Relaxed crystal structures

CdAu2SnSeS3 (Cm), relaxed in r2SCAN+rVV10:
{"group": "Cm", "cell": {"a": 8.376, "b": 8.163, "c": 7.059, "beta": 125.99}, "sites": [["Au", "4b", 0, 0.1899, 0], ["Cd", "2a", 0.3586, 0, 0.4735], ["Sn", "2a", 0.9153, 0, 0.5121], ["Se", "2a", 0.2892, 0, 0.7867], ["S", "2a", 0.7608, 0, 0.7183], ["S", "4b", 0.3305, 0.2634, 0.2572]]}

Ag2BeSnSeS3 (Cm), relaxed in r2SCAN+rVV10:
{"group": "Cm", "cell": {"a": 7.562, "b": 7.402, "c": 7.256, "beta": 121.89}, "sites": [["Ag", "4b", 0, 0.2242, 0], ["Be", "2a", 0.5062, 0, 0.4796], ["Sn", "2a", 0.0047, 0, 0.4915], ["Se", "2a", 0.3995, 0, 0.7222], ["S", "2a", 0.8319, 0, 0.6937], ["S", "4b", 0.3912, 0.2272, 0.2703]]}

Ag2ZnSnSeS3 (Cm), relaxed in r2SCANh:
{"group": "Cm", "cell": {"a": 7.901, "b": 7.773, "c": 7.324, "beta": 122.69}, "sites": [["Ag", "4b", 0, 0.2298, 0], ["Zn", "2a", 0.498, 0, 0.4819], ["Sn", "2a", 0.9949, 0, 0.489], ["Se", "2a", 0.375, 0, 0.7294], ["S", "2a", 0.8506, 0, 0.7076], ["S", "4b", 0.3812, 0.2465, 0.2596]]}
